Relaxed structures from a DFT study of N on O's site in SiO2 (P3221)

They can include metastable forms and reference structures, such as a clean host or a free molecule. Learned potentials proposed many of the starting structures, and made any amorphous part.

A periodic cell (NO95Si48, charge +1, net moment 2 μB), relaxed in HSE06:
144
Lattice="-12.4556 4.3147 0 -2.4911 -12.9442 0 7.4733 4.3147 10.9336" pbc="T T T"
Si -13.642 -6.374 0.001
Si -6.156 -2.064 0.003
Si -11.147 -2.048 0.011
Si -1.194 -2.044 0
O -4.749 -10.421 0.684
O -12.218 -6.127 0.708
O -7.24 -6.108 0.701
O -2.252 -6.147 0.672
O -9.721 -1.787 0.712
O -4.717 -1.819 0.687
O -7.232 2.526 0.702
O -12.212 2.576 0.67
O -2.261 -11.157 1.109
O -9.723 -6.868 1.1
O -4.748 -6.835 1.113
O -7.218 -2.498 1.139
O -9.724 1.813 1.113
O -4.746 1.783 1.093
O -12.201 -2.506 1.153
O -2.214 -2.525 1.159
Si -3.687 -10.885 1.806
Si -11.143 -6.606 1.807
Si -6.173 -6.572 1.818
Si -1.202 -6.609 1.79
Si -3.665 -2.263 1.824
Si -8.65 -2.248 1.825
Si -6.163 2.049 1.813
Si -11.145 2.124 1.779
O -11.632 -7.959 2.527
O -6.658 -7.932 2.526
O -9.14 -3.615 2.527
O -4.136 -3.632 2.531
O 0.768 -3.57 2.469
O -6.661 0.684 2.514
O -1.69 0.7 2.514
O -1.661 -7.939 2.551
O -3.551 -9.728 2.922
O -10.993 -5.447 2.924
O -6.035 -5.41 2.93
O -1.116 -5.405 2.904
O -3.551 -1.104 2.94
O 1.427 -1.095 2.946
O -6.018 3.191 2.939
O -8.548 -1.101 2.959
Si -0.263 -4.203 3.488
Si -7.581 -8.641 3.642
Si -10.035 -4.373 3.621
Si -5.091 -4.316 3.637
Si -7.585 0.002 3.643
Si -2.622 0.014 3.634
Si -2.622 -8.639 3.65
Si -10.079 4.319 3.654
O -3.556 -7.528 4.345
O -6.021 -3.201 4.334
O -8.534 1.098 4.349
O 1.436 1.106 4.35
O -8.537 -7.556 4.353
O -10.999 -3.289 4.378
O -1.09 -3.208 4.392
O -3.559 1.103 4.352
N 0.788 -5.115 4.649
O -1.669 -0.675 4.747
O -1.693 -9.327 4.773
O -9.109 -5.032 4.753
O -4.166 -5.011 4.763
O -6.66 -0.692 4.765
O -9.156 3.617 4.772
O -4.147 3.627 4.761
Si -8.652 -6.405 5.472
Si -3.69 -6.377 5.464
Si -6.147 -2.053 5.456
Si -1.2 -2.005 5.499
Si -8.659 2.255 5.47
Si -3.677 2.261 5.47
Si 1.294 2.254 5.474
Si 1.375 -6.558 5.567
O -7.231 -6.144 6.177
O -2.25 -6.113 6.154
O -9.698 -1.828 6.212
O -4.729 -1.78 6.163
O 0.249 -1.791 6.154
O -7.244 2.516 6.186
O -2.249 2.51 6.173
O 2.723 2.53 6.165
O -4.734 -6.838 6.6
O 0.211 -6.827 6.603
O -7.202 -2.541 6.581
O -2.247 -2.482 6.616
O 2.715 -2.549 6.567
O -4.746 1.806 6.588
O 0.237 1.781 6.596
O -7.245 6.107 6.583
Si -6.162 -6.583 7.301
Si -1.236 -6.574 7.313
Si -8.594 -2.291 7.331
Si 1.305 -2.261 7.287
Si -3.687 -2.24 7.305
Si -1.192 2.044 7.296
Si -6.166 2.063 7.299
Si 3.785 2.056 7.284
O 0.796 -3.642 7.948
O -1.693 -7.948 7.994
O -9.12 -3.652 8
O -4.165 -3.617 7.985
O -6.644 0.697 8.006
O -1.685 0.679 7.996
O 3.291 0.699 7.992
O -4.146 5.003 8.021
O -6.041 -5.411 8.402
O -1.074 -5.416 8.411
O 3.967 -5.44 8.424
O -3.572 -1.095 8.431
O 1.439 -1.119 8.41
O -6.037 3.22 8.415
O -1.06 3.193 8.422
O 3.916 3.226 8.388
Si 2.361 -8.629 9.11
Si -5.1 -4.31 9.104
Si -0.125 -4.306 9.101
Si -7.571 0.002 9.124
Si -2.62 0.005 9.125
Si 2.369 -0.004 9.113
Si -5.1 4.319 9.125
Si -0.124 4.295 9.124
O 1.432 -7.496 9.772
O -6.038 -3.204 9.805
O -1.05 -3.185 9.784
O 3.907 -3.228 9.802
O -3.553 1.117 9.826
O 1.422 1.083 9.829
O -6.04 5.43 9.822
O -1.052 5.406 9.827
O -4.16 -5.006 10.216
O 0.81 -4.993 10.219
O -1.69 -0.683 10.248
O 3.316 -0.698 10.219
O 0.834 3.613 10.226
O -6.642 -0.677 10.253
O -4.183 3.632 10.263
O 5.751 3.626 10.254
Si 1.299 -6.362 10.915
Si -1.188 -2.054 10.926
Si 3.779 -2.071 10.916
Si -1.176 6.58 10.924

A periodic cell (NO95Si48, net moment 1 μB), relaxed in HSE06:
144
Lattice="-12.4556 4.3147 0 -2.4911 -12.9442 0 7.4733 4.3147 10.9336" pbc="T T T"
Si -13.643 -6.371 0.004
Si -8.665 -6.371 0.002
Si -11.155 -2.052 0.009
Si -1.195 -2.063 0.008
O -4.753 -10.428 0.702
O -12.223 -6.108 0.715
O -7.241 -6.111 0.707
O -2.262 -6.129 0.672
O -9.729 -1.793 0.711
O -4.736 -1.804 0.7
O -12.222 2.539 0.694
O -7.244 2.513 0.719
O -2.261 -11.15 1.114
O -9.731 -6.837 1.117
O -4.751 -6.839 1.114
O -12.224 -2.499 1.131
O -7.233 -2.511 1.117
O -2.247 -2.538 1.134
O -9.737 1.789 1.106
O -4.752 1.785 1.104
Si -3.684 -10.885 1.819
Si -11.152 -6.573 1.826
Si -6.172 -6.575 1.822
Si -1.206 -6.558 1.812
Si -8.657 -2.258 1.822
Si -3.675 -2.263 1.826
Si -6.167 2.047 1.826
Si -11.157 2.066 1.808
O -11.636 -7.937 2.53
O -6.656 -7.939 2.529
O -1.677 -7.919 2.533
O -9.135 -3.626 2.523
O -4.167 -3.623 2.53
O 0.785 -3.613 2.497
O -6.645 0.683 2.538
O -1.675 0.7 2.534
O -3.548 -9.722 2.928
O -11.013 -5.418 2.942
O -6.036 -5.421 2.939
O -1.114 -5.377 2.906
O -8.529 -1.105 2.944
O -3.544 -1.1 2.937
O 1.439 -1.104 2.932
O -6.027 3.203 2.942
Si -7.589 -8.632 3.646
Si -2.609 -8.627 3.642
Si -10.069 -4.317 3.642
Si -5.097 -4.32 3.646
Si -0.177 -4.27 3.614
Si -2.617 0.01 3.646
Si -10.079 4.31 3.644
Si -7.584 -0.008 3.653
O -8.533 -7.531 4.347
O -11.005 -3.21 4.344
O -1.14 -3.177 4.308
O -3.563 1.113 4.339
O -3.55 -7.535 4.359
O -6.034 -3.218 4.352
O -8.523 1.095 4.354
O 1.435 1.093 4.351
O -1.674 -9.33 4.751
O -9.136 -5.01 4.759
O -4.164 -5.013 4.762
N 0.84 -4.89 4.835
O -6.661 -0.707 4.776
O -1.692 -0.666 4.782
O -9.145 3.614 4.757
O -4.166 3.629 4.771
Si -8.66 -6.376 5.466
Si -3.679 -6.375 5.47
Si 1.337 -6.386 5.483
Si -6.153 -2.066 5.474
Si -1.204 -2.044 5.459
Si -8.66 2.253 5.468
Si -3.684 2.26 5.467
Si 1.3 2.253 5.462
O 0.238 -1.812 6.134
O -7.236 -6.118 6.172
O -2.252 -6.109 6.17
O -9.678 -1.877 6.174
O -4.721 -1.793 6.158
O -7.236 2.52 6.172
O -2.258 2.514 6.17
O 2.723 2.52 6.167
O -4.742 -6.833 6.592
O 0.241 -6.818 6.585
O -7.186 -2.546 6.615
O -2.241 -2.512 6.602
O 2.733 -2.517 6.59
O -4.748 1.793 6.586
O 0.232 1.792 6.58
O -7.241 6.111 6.58
Si -6.169 -6.571 7.292
Si -1.187 -6.566 7.291
Si -8.618 -2.299 7.307
Si -3.671 -2.252 7.294
Si 1.296 -2.261 7.267
Si -6.171 2.058 7.291
Si -1.189 2.057 7.288
Si 3.791 2.059 7.284
O -1.663 -7.934 7.992
O -9.1 -3.656 8.025
O -4.162 -3.615 7.996
O 0.812 -3.612 7.996
O -6.658 0.696 7.999
O -1.677 0.701 8.005
O 3.306 0.698 7.993
O -4.162 5.012 8.001
O -6.036 -5.411 8.404
O -1.059 -5.411 8.406
O 3.945 -5.44 8.406
O -3.551 -1.094 8.41
O 1.414 -1.087 8.371
O -6.035 3.215 8.406
O -1.049 3.219 8.398
O 3.924 3.221 8.395
Si 2.374 -8.635 9.117
Si -5.094 -4.313 9.111
Si -0.119 -4.308 9.111
Si -7.589 -0.01 9.11
Si -2.612 0.005 9.119
Si 2.362 -0.006 9.095
Si -5.098 4.316 9.114
Si -0.106 4.313 9.107
O 1.437 -7.515 9.796
O -6.031 -3.214 9.823
O -1.061 -3.21 9.818
O 3.906 -3.239 9.81
O -3.552 1.102 9.831
O 1.433 1.094 9.817
O -6.039 5.416 9.82
O -1.043 5.413 9.817
O -4.157 -5.012 10.223
O 0.813 -5.004 10.228
O -6.649 -0.692 10.23
O -1.676 -0.691 10.233
O 3.292 -0.717 10.203
O -4.162 3.624 10.23
O 0.831 3.617 10.22
O 5.765 3.612 10.256
Si 1.299 -6.371 10.925
Si 3.78 -2.074 10.917
Si 1.311 2.254 10.93
Si -1.186 6.568 10.932

A periodic cell (NO95Si48, charge -1), relaxed in HSE06:
144
Lattice="-12.4556 4.3147 0 -2.4911 -12.9442 0 7.4733 4.3147 10.9336" pbc="T T T"
Si -8.668 -6.377 0.014
Si -11.159 -2.068 0.002
Si -6.181 -2.063 0.017
Si -1.183 -2.06 0.001
O -4.756 -10.425 0.702
O -12.225 -6.076 0.684
O -7.246 -6.123 0.726
O -2.271 -6.093 0.716
O -9.742 -1.798 0.716
O -4.765 -1.783 0.733
O -12.228 2.525 0.727
O -7.246 2.513 0.708
O -2.26 -11.119 1.089
O -9.741 -6.791 1.144
O -4.749 -6.834 1.127
O -12.235 -2.508 1.119
O -7.255 -2.529 1.129
O -2.268 -2.517 1.102
O -9.741 1.79 1.092
O -4.749 1.777 1.08
Si -3.678 -10.877 1.81
Si -11.18 -6.551 1.819
Si -6.17 -6.577 1.835
Si -1.2 -6.553 1.828
Si -8.673 -2.252 1.839
Si -3.68 -2.249 1.827
Si -6.163 2.036 1.807
Si -11.146 2.057 1.834
O -11.677 -7.918 2.493
O -1.673 -7.919 2.541
O -4.156 -3.614 2.537
O 0.823 -3.63 2.52
O -6.621 0.656 2.49
O -1.658 0.705 2.529
O -6.64 -7.936 2.559
O -9.169 -3.61 2.553
O -3.546 -9.718 2.924
O -11.061 -5.399 2.943
O -6.033 -5.41 2.943
O -1.065 -5.395 2.941
O -8.528 -1.091 2.94
O -3.523 -1.095 2.941
O -6.007 3.197 2.914
O 1.46 -1.113 2.951
Si -2.601 -8.634 3.647
Si -5.091 -4.313 3.648
Si -7.585 0.027 3.632
Si -7.588 -8.65 3.655
Si -10.108 -4.318 3.659
Si -0.111 -4.303 3.65
Si -2.585 0.004 3.652
Si -10.039 4.295 3.66
O -8.485 1.164 4.278
O -8.532 -7.547 4.351
O -3.538 -7.541 4.368
O -11.046 -3.228 4.378
O -6.026 -3.216 4.361
O -1.035 -3.193 4.354
O -3.532 1.102 4.356
O 1.456 1.076 4.365
O -1.67 -9.349 4.75
O -6.649 -0.691 4.741
O -9.041 3.645 4.717
O -9.175 -5.037 4.761
O -4.152 -5.016 4.755
O 0.811 -5.023 4.754
O -1.654 -0.684 4.767
O -4.167 3.608 4.779
Si -8.683 -6.398 5.47
Si -3.678 -6.376 5.473
Si 1.295 -6.368 5.481
Si -6.169 -2.042 5.461
Si -1.147 -2.041 5.489
Si 1.316 2.237 5.468
Si -8.635 2.255 5.51
Si -3.659 2.25 5.483
O -7.083 2.523 6.017
O -2.215 2.529 6.147
O -7.259 -6.117 6.174
O -2.263 -6.116 6.193
O -9.729 -1.817 6.166
O -4.749 -1.779 6.174
O 0.244 -1.768 6.204
O 2.734 2.529 6.173
O -4.762 -6.828 6.577
O 0.231 -6.815 6.609
O -7.235 -2.513 6.575
O -2.262 -2.52 6.563
O -4.67 1.787 6.647
O 0.255 1.794 6.599
O -7.248 6.08 6.594
N 2.862 -2.536 6.714
Si -6.157 2.068 7.237
Si -6.183 -6.568 7.286
Si -1.195 -6.574 7.314
Si -8.658 -2.254 7.284
Si -3.673 -2.255 7.277
Si 1.383 -2.268 7.293
Si 3.781 2.034 7.298
Si -1.176 2.054 7.286
O -1.669 -7.958 7.993
O -9.129 -3.631 7.983
O -4.168 -3.622 7.977
O 0.718 -3.602 7.989
O -6.66 0.718 7.965
O -1.689 0.701 7.988
O 3.26 0.693 8.004
O -4.16 5.013 7.999
O -6.044 -5.408 8.397
O 3.932 -5.429 8.41
O -3.537 -1.114 8.409
O -6.05 3.226 8.371
O -1.056 3.206 8.41
O 3.942 3.201 8.405
O -1.092 -5.444 8.454
O 1.326 -1.106 8.474
Si 2.39 -8.636 9.098
Si -5.096 -4.311 9.1
Si -0.145 -4.309 9.116
Si -7.598 0.024 9.073
Si -2.6 -0.01 9.111
Si 2.325 -0.034 9.108
Si -5.106 4.303 9.097
Si -0.116 4.305 9.115
O 1.455 -7.528 9.798
O -6.029 -3.211 9.812
O 3.934 -3.231 9.848
O -3.542 1.075 9.84
O 1.434 1.104 9.84
O -6.024 5.409 9.825
O -1.053 5.417 9.805
O -1.103 -3.258 9.878
O -4.161 -5.011 10.211
O 0.817 -5.008 10.217
O -6.638 -0.68 10.176
O -1.655 -0.702 10.218
O 3.293 -0.699 10.225
O -4.168 3.597 10.204
O 0.805 3.618 10.245
O 5.816 3.617 10.218
Si 1.303 -6.37 10.911
Si 3.784 -2.055 10.931
Si -6.171 -2.031 10.905
Si -1.189 6.571 10.925

A periodic cell (NO95Si48, charge +1, net moment 2 μB), relaxed in DD-r2SCAN (41.7% exact exchange):
144
Lattice="-12.2604 4.2471 0 -2.4521 -12.7414 0 7.3562 4.2471 10.7833" pbc="T T T"
Si -13.411 -6.245 0.003
Si -10.957 -1.989 0.012
Si -6.046 -2.005 0.005
Si -1.16 -1.986 0.001
O -4.624 -10.255 0.638
O -2.17 -6.047 0.613
O -4.597 -1.782 0.645
O -11.973 2.544 0.624
O -11.974 -6.024 0.661
O -7.073 -6.008 0.655
O -9.521 -1.754 0.669
O -7.071 2.489 0.658
O -2.174 -10.978 1.134
O -9.519 -6.756 1.125
O -4.622 -6.73 1.137
O -9.526 1.786 1.14
O -4.623 1.762 1.119
O -11.966 -2.461 1.172
O -7.057 -2.463 1.16
O -2.132 -2.484 1.18
Si -3.613 -10.734 1.783
Si -10.952 -6.521 1.784
Si -6.058 -6.49 1.795
Si -1.173 -6.519 1.759
Si -8.499 -2.235 1.802
Si -3.593 -2.244 1.801
Si -6.052 2 1.793
Si -10.959 2.074 1.758
O 0.731 -3.546 2.401
O -1.679 0.648 2.444
O -11.472 -7.873 2.454
O -1.661 -7.85 2.475
O -6.572 -7.849 2.455
O -9.015 -3.601 2.455
O -4.09 -3.611 2.46
O -6.575 0.638 2.451
O -3.521 -9.613 2.923
O -10.846 -5.4 2.927
O -5.959 -5.365 2.93
O -1.133 -5.347 2.888
O -3.515 -1.121 2.94
O 1.376 -1.111 2.943
O -5.951 3.11 2.94
O -8.434 -1.122 2.955
Si -0.309 -4.124 3.425
Si -7.49 -8.497 3.595
Si -2.605 -8.499 3.6
Si -9.907 -4.298 3.575
Si -5.032 -4.246 3.589
Si -7.491 0.003 3.597
Si -2.607 0.023 3.586
Si -9.947 4.255 3.604
O -5.948 -3.111 4.24
O -3.53 1.142 4.246
O -8.428 -7.382 4.251
O -3.524 -7.368 4.251
O -10.854 -3.185 4.278
O -1.125 -3.097 4.277
O -8.429 1.117 4.258
O 1.391 1.133 4.257
N 0.748 -4.978 4.632
O -1.682 -9.132 4.742
O -8.995 -4.9 4.736
O -4.112 -4.885 4.735
O -6.578 -0.641 4.743
O -1.672 -0.603 4.733
O -9.032 3.603 4.743
O -4.112 3.622 4.742
Si -8.502 -6.273 5.4
Si -3.613 -6.25 5.392
Si -6.036 -1.999 5.385
Si -1.176 -1.944 5.42
Si -8.51 2.244 5.397
Si 1.289 2.248 5.4
Si -3.608 2.256 5.396
Si 1.369 -6.439 5.498
O -2.157 -6.015 6.031
O 0.291 -1.774 6.019
O -4.606 -1.748 6.045
O 2.729 2.499 6.046
O -7.067 -6.038 6.054
O -9.495 -1.797 6.094
O -7.082 2.48 6.063
O -2.168 2.478 6.051
O -4.607 -6.723 6.549
O -7.038 -2.508 6.531
O 2.72 -2.504 6.519
O -4.623 1.774 6.535
O 0.28 1.761 6.543
O -7.082 6.01 6.533
O 0.261 -6.735 6.565
O -2.164 -2.442 6.564
Si -6.05 -6.496 7.201
Si -1.2 -6.497 7.216
Si -8.444 -2.282 7.234
Si -3.615 -2.225 7.208
Si 1.292 -2.245 7.184
Si -6.055 2.008 7.198
Si -1.161 1.994 7.196
Si 3.74 2.001 7.185
O -4.118 -3.6 7.842
O 0.758 -3.624 7.799
O -1.679 0.63 7.848
O 3.215 0.643 7.839
O -1.695 -7.865 7.85
O -9.005 -3.637 7.854
O -6.562 0.644 7.858
O -4.103 4.888 7.872
O -5.97 -5.361 8.327
O -1.083 -5.369 8.334
O 1.377 -1.132 8.324
O -5.964 3.131 8.336
O -1.074 3.105 8.347
O 3.828 3.129 8.319
O 3.885 -5.401 8.351
O -3.539 -1.115 8.354
Si 2.296 -8.496 8.989
Si -5.045 -4.238 8.982
Si -0.148 -4.239 8.976
Si -7.478 0.002 9
Si -2.602 0.007 9.001
Si 2.3 -0.002 8.983
Si -0.153 4.23 9.003
Si -5.043 4.254 8.999
O 1.383 -7.344 9.608
O -5.968 -3.107 9.634
O -1.055 -3.098 9.618
O 3.816 -3.141 9.627
O -3.518 1.139 9.658
O 1.378 1.114 9.655
O -5.969 5.384 9.653
O -1.066 5.365 9.657
O -4.117 -4.881 10.119
O 0.783 -4.874 10.109
O -1.678 -0.63 10.141
O 3.233 -0.649 10.11
O 0.795 3.603 10.128
O -6.557 -0.618 10.152
O -4.132 3.619 10.155
O 5.643 3.613 10.151
Si 1.294 -6.239 10.767
Si -1.151 -1.997 10.778
Si 3.732 -2.017 10.762
Si -1.146 6.503 10.779

A periodic cell (NO95Si48, net moment 1 μB), relaxed in DD-r2SCAN (41.7% exact exchange):
144
Lattice="-12.2604 4.2471 0 -2.4521 -12.7414 0 7.3562 4.2471 10.7833" pbc="T T T"
Si -13.414 -6.247 0.005
Si -8.513 -6.247 0.004
Si -10.967 -1.995 0.011
Si -1.161 -2.004 0.007
Si -8.509 2.243 0
O -2.177 -6.029 0.626
O -11.981 2.504 0.645
O -4.627 -10.261 0.654
O -11.98 -6.009 0.665
O -7.077 -6.011 0.66
O -9.528 -1.761 0.664
O -4.614 -1.775 0.654
O -7.08 2.475 0.671
O -2.174 -10.974 1.14
O -9.527 -6.731 1.143
O -4.626 -6.734 1.138
O -7.072 -2.475 1.14
O -9.535 1.761 1.131
O -4.626 1.756 1.129
O -11.984 -2.458 1.157
O -2.163 -2.497 1.154
Si -3.61 -10.735 1.796
Si -10.962 -6.493 1.802
Si -6.06 -6.494 1.798
Si -1.173 -6.476 1.789
Si -8.508 -2.245 1.798
Si -3.602 -2.248 1.801
Si -10.97 2.013 1.783
Si -6.055 1.992 1.802
O 0.748 -3.594 2.425
O -11.476 -7.856 2.456
O -6.573 -7.855 2.457
O -1.671 -7.836 2.462
O -9.016 -3.611 2.452
O -4.12 -3.608 2.459
O -6.561 0.63 2.466
O -1.669 0.648 2.462
O -3.518 -9.609 2.928
O -10.865 -5.375 2.942
O -5.964 -5.375 2.938
O -1.125 -5.33 2.906
O -8.419 -1.127 2.942
O -3.514 -1.12 2.934
O 1.388 -1.125 2.931
O -5.957 3.113 2.941
Si -7.495 -8.496 3.597
Si -2.594 -8.489 3.594
Si -9.937 -4.251 3.594
Si -5.042 -4.25 3.597
Si -0.203 -4.199 3.562
Si -7.491 -0.007 3.604
Si -2.602 0.012 3.596
Si -9.949 4.244 3.594
O -1.145 -3.085 4.217
O -3.532 1.138 4.242
O -8.423 -7.374 4.252
O -3.519 -7.372 4.261
O -10.857 -3.125 4.253
O -5.963 -3.125 4.254
O -8.414 1.12 4.256
O 1.387 1.12 4.252
O -1.67 -9.138 4.728
O -9.011 -4.89 4.732
O -4.119 -4.888 4.738
O -9.024 3.602 4.73
O -4.12 3.616 4.743
N 0.816 -4.772 4.794
O -6.579 -0.652 4.75
O -1.688 -0.612 4.753
Si -8.508 -6.254 5.392
Si 1.333 -6.265 5.409
Si -3.605 -6.248 5.397
Si -6.043 -2.01 5.4
Si -1.173 -1.986 5.385
Si -8.512 2.242 5.393
Si -3.612 2.249 5.393
Si 1.294 2.243 5.389
O -7.071 -6.021 6.049
O -2.164 -6.009 6.047
O -9.476 -1.843 6.049
O -4.601 -1.761 6.039
O 0.277 -1.773 6.017
O -2.174 2.477 6.048
O 2.73 2.483 6.045
O -7.076 2.482 6.051
O -4.616 -6.726 6.542
O 0.288 -6.711 6.537
O -2.16 -2.473 6.548
O 2.733 -2.479 6.534
O -4.626 1.765 6.534
O 0.278 1.762 6.529
O -7.077 6.014 6.531
O -7.026 -2.509 6.561
Si -6.055 -6.491 7.193
Si -1.152 -6.486 7.192
Si -8.469 -2.286 7.206
Si -3.601 -2.239 7.195
Si 1.286 -2.247 7.167
Si -6.061 2.003 7.192
Si -1.157 2.002 7.189
Si 3.746 2.004 7.186
O -1.659 -7.852 7.844
O -4.117 -3.601 7.85
O 0.775 -3.598 7.848
O 3.233 0.643 7.844
O -8.983 -3.641 7.874
O -6.574 0.642 7.851
O -1.673 0.648 7.858
O -4.116 4.89 7.853
O -5.966 -5.367 8.328
O -1.068 -5.367 8.332
O 3.859 -5.396 8.329
O -3.52 -1.117 8.334
O 1.368 -1.113 8.297
O -5.967 3.126 8.329
O -1.058 3.128 8.323
O 3.836 3.128 8.321
Si 2.31 -8.499 8.992
Si -5.04 -4.244 8.988
Si -0.144 -4.24 8.988
Si -7.496 -0.009 8.986
Si -2.597 0.006 8.996
Si 2.299 -0.005 8.971
Si -5.045 4.25 8.989
Si -0.131 4.247 8.983
O 1.391 -7.357 9.625
O -1.069 -3.119 9.648
O 3.82 -3.146 9.637
O 1.385 1.12 9.643
O -5.969 5.375 9.646
O -1.053 5.371 9.644
O -5.962 -3.122 9.651
O -3.522 1.126 9.661
O -4.114 -4.889 10.124
O 0.78 -4.882 10.127
O 3.219 -0.661 10.105
O -6.567 -0.637 10.129
O -1.672 -0.637 10.133
O -4.12 3.612 10.129
O 0.795 3.605 10.12
O 5.655 3.601 10.153
Si 1.295 -6.247 10.776
Si 3.736 -2.017 10.768
Si 1.303 2.242 10.781

A periodic cell (NO95Si48, charge -1), relaxed in DD-r2SCAN (41.7% exact exchange):
144
Lattice="-12.2604 4.2471 0 -2.4521 -12.7414 0 7.3562 4.2471 10.7833" pbc="T T T"
Si -8.518 -6.251 0.012
Si -3.616 -6.246 0.003
Si -10.971 -2.009 0.001
Si -6.072 -2.014 0.012
Si -1.151 -2.002 0.002
O -11.983 -5.991 0.642
O -4.631 -10.254 0.653
O -7.081 -6.024 0.672
O -2.183 -5.988 0.669
O -9.541 -1.762 0.668
O -4.64 -1.763 0.676
O -11.987 2.49 0.679
O -7.08 2.468 0.657
O -2.177 -10.951 1.117
O -11.993 -2.474 1.142
O -2.181 -2.486 1.128
O -4.621 1.745 1.105
O -9.539 1.758 1.113
O -9.535 -6.689 1.168
O -4.623 -6.72 1.158
O -7.093 -2.487 1.152
Si -3.609 -10.73 1.786
Si -10.985 -6.477 1.796
Si -6.061 -6.494 1.81
Si -1.166 -6.474 1.802
Si -8.525 -2.235 1.814
Si -3.608 -2.243 1.8
Si -10.956 2.003 1.808
Si -6.049 1.978 1.781
O -11.5 -7.844 2.427
O 0.787 -3.612 2.45
O -6.534 0.6 2.421
O -6.561 -7.852 2.482
O -1.671 -7.84 2.46
O -9.049 -3.592 2.479
O -4.115 -3.606 2.461
O -1.662 0.651 2.456
O -3.517 -9.609 2.925
O -10.911 -5.358 2.939
O -5.972 -5.363 2.943
O -1.069 -5.356 2.942
O -8.421 -1.109 2.939
O -3.497 -1.124 2.937
O 1.417 -1.135 2.948
O -5.938 3.104 2.91
Si -7.495 -8.516 3.603
Si -2.587 -8.498 3.595
Si -9.975 -4.251 3.608
Si -5.042 -4.244 3.598
Si -0.133 -4.237 3.602
Si -7.491 0.03 3.583
Si -2.574 -0.001 3.602
Si -9.903 4.228 3.613
O -8.371 1.195 4.174
O -8.424 -7.394 4.258
O -3.507 -7.377 4.266
O -10.9 -3.14 4.281
O -5.957 -3.117 4.258
O -1.046 -3.109 4.26
O -3.507 1.116 4.263
O 1.412 1.105 4.26
O -1.664 -9.155 4.722
O -9.049 -4.917 4.731
O -4.115 -4.892 4.731
O 0.784 -4.901 4.727
O -6.57 -0.633 4.72
O -1.649 -0.636 4.736
O -8.929 3.631 4.707
O -4.116 3.591 4.743
Si -8.532 -6.276 5.395
Si -3.605 -6.25 5.397
Si 1.291 -6.247 5.407
Si -6.057 -1.984 5.386
Si -1.114 -1.99 5.414
Si -8.486 2.235 5.437
Si -3.592 2.235 5.407
Si 1.31 2.228 5.389
O -6.935 2.484 5.91
O -9.523 -1.797 6.042
O -4.622 -1.747 6.047
O -2.138 2.485 6.027
O -7.095 -6.021 6.051
O -2.177 -6.014 6.068
O 0.294 -1.743 6.077
O 2.739 2.494 6.052
O -4.635 -6.726 6.526
O -7.067 -2.476 6.526
O -2.175 -2.48 6.517
O 0.296 1.763 6.538
O -7.087 5.987 6.542
O 0.277 -6.709 6.557
O -4.56 1.763 6.587
N 2.866 -2.526 6.653
Si -6.051 2.014 7.141
Si -6.07 -6.491 7.185
Si -1.162 -6.492 7.212
Si 1.379 -2.267 7.189
Si -8.503 -2.242 7.185
Si -3.602 -2.24 7.178
Si -1.144 1.995 7.182
Si 3.735 1.985 7.199
O -1.665 -7.873 7.843
O -8.998 -3.616 7.843
O -4.126 -3.604 7.829
O 0.686 -3.593 7.836
O -1.679 0.643 7.839
O -6.564 0.663 7.828
O -4.114 4.889 7.849
O 3.188 0.649 7.862
O -5.972 -5.366 8.319
O 3.848 -5.381 8.329
O -3.509 -1.134 8.331
O -5.985 3.14 8.292
O -1.064 3.113 8.327
O 3.854 3.12 8.326
O -1.1 -5.398 8.374
O 1.293 -1.136 8.38
Si 2.328 -8.496 8.975
Si -5.04 -4.245 8.975
Si -0.172 -4.241 8.989
Si -7.502 0.023 8.951
Si -2.586 -0.007 8.985
Si 2.262 -0.037 8.981
Si -5.055 4.239 8.971
Si -0.138 4.235 8.985
O 1.408 -7.361 9.62
O -5.961 -3.127 9.643
O -5.954 5.375 9.646
O -1.062 5.365 9.632
O -1.114 -3.158 9.696
O 3.847 -3.146 9.687
O -3.51 1.107 9.66
O 1.375 1.113 9.667
O -4.111 -4.894 10.104
O 0.776 -4.882 10.118
O -6.555 -0.633 10.077
O -1.655 -0.643 10.12
O 3.219 -0.649 10.12
O -4.131 3.588 10.107
O 0.776 3.597 10.132
O 5.695 3.608 10.125
Si 1.297 -6.243 10.761
Si -6.06 -1.983 10.759
Si -1.154 6.486 10.772
